Relaxed structures from a DFT study of the aqueous cleavage of the Si-O bond of SiF3-OSO2OH (a cluster model of SiO2 in sulfuric acid) by water; 3 further explicit waters

They can include metastable forms and fragments. Learned potentials proposed many of the starting structures.

The reactants' complex (3 F, 9 H, 8 O, 1 S and 1 Si atoms, singlet), relaxed in B3LYP-D4 in a continuum of water:
22
pbc="F F F"
O 1.438 -1.22 -1.56
S 1.45 0.219 -1.778
O 2.242 0.971 -0.826
O 1.627 0.613 -3.155
O -0.09 0.689 -1.395
Si -1.517 0.057 -1.803
F -2.015 -1.128 -0.887
F -2.624 1.177 -1.913
F -1.412 -0.579 -3.256
O 0.501 -2.437 0.755
O -1.87 1.06 0.825
O 2.058 0.963 1.933
O -0.112 -0.364 2.114
H 0.853 -2.078 -0.09
H -0.262 -2.981 0.505
H 1.977 1.882 2.235
H -2.775 0.98 1.167
H -1.66 2.006 0.887
H 2.177 1.016 0.957
H 0.754 0.196 2.09
H -0.821 0.175 1.628
H 0.079 -1.218 1.566

The products' complex (3 F, 9 H, 8 O, 1 S and 1 Si atoms, singlet), relaxed in B3LYP-D4 in a continuum of water:
22
pbc="F F F"
O 3.613 -0.123 0.39
S 2.208 0.041 0.097
O 1.641 -1.04 -0.735
O 2.142 1.352 -0.799
O 1.38 0.281 1.282
Si -0.822 -2.34 1.527
F -1.891 -3.509 1.593
F 0.536 -2.907 2.116
F -1.345 -1.23 2.532
O -0.911 1.765 1.258
O -1.787 0.561 -0.742
O 0.016 1.433 -2.419
O -0.681 -1.818 0.026
H 1.327 1.377 -1.385
H -0.057 1.278 1.366
H -1.416 1.599 2.07
H -1.493 1.095 0.129
H -1.156 0.879 -1.468
H 0.157 0.89 -3.214
H -0.16 2.332 -2.744
H -1.537 -0.381 -0.557
H 0.236 -1.539 -0.321

An intermediate (3 F, 9 H, 8 O, 1 S and 1 Si atoms, singlet), relaxed in B3LYP-D4 in a continuum of water:
22
pbc="F F F"
O 1.927 2.378 1.578
S 1.712 0.946 1.596
O 0.664 0.532 2.547
O 2.916 0.145 1.694
O 1.012 0.562 0.204
Si 1.418 0.559 -1.405
F 0.869 1.757 -2.339
F 2.901 1.259 -1.233
F 2.038 -0.786 -2.051
O -0.55 -2.391 -0.117
O -1.454 -0.567 1.536
O -0.253 -0.246 -1.698
O -2.207 1.043 -0.392
H -0.632 -0.14 1.964
H 0.28 -2.821 0.153
H -1.151 -3.112 -0.368
H -1.123 -1.346 0.98
H -3.128 0.972 -0.695
H -0.348 -1.128 -1.237
H -1.02 0.294 -1.352
H -1.816 0.1 0.864
H -2.054 1.99 -0.229

An intermediate (3 F, 9 H, 8 O, 1 S and 1 Si atoms, singlet), relaxed in B3LYP-D4 in a continuum of water:
22
pbc="F F F"
O 1.848 2.54 -0.902
S 1.241 1.563 -0.043
O 2.318 0.445 0.152
O 0.802 2.016 1.261
O 0.063 0.87 -0.687
Si -0.367 0.272 -2.374
F -0.823 -0.3 -3.873
F -0.867 1.772 -2.726
F 1.198 -0.029 -2.663
O -1.332 -0.811 -1.562
O -1.232 -1.343 0.981
O -1.553 0.831 2.244
O 1.366 -1.611 1.468
H -0.778 1.358 1.95
H -1.85 -1.416 -2.116
H -2.333 1.341 1.973
H -1.296 -1.141 -0.012
H -1.432 -0.457 1.491
H 1.552 -1.571 2.422
H 1.971 -0.346 0.688
H -0.265 -1.543 1.17
H 1.77 -2.44 1.158
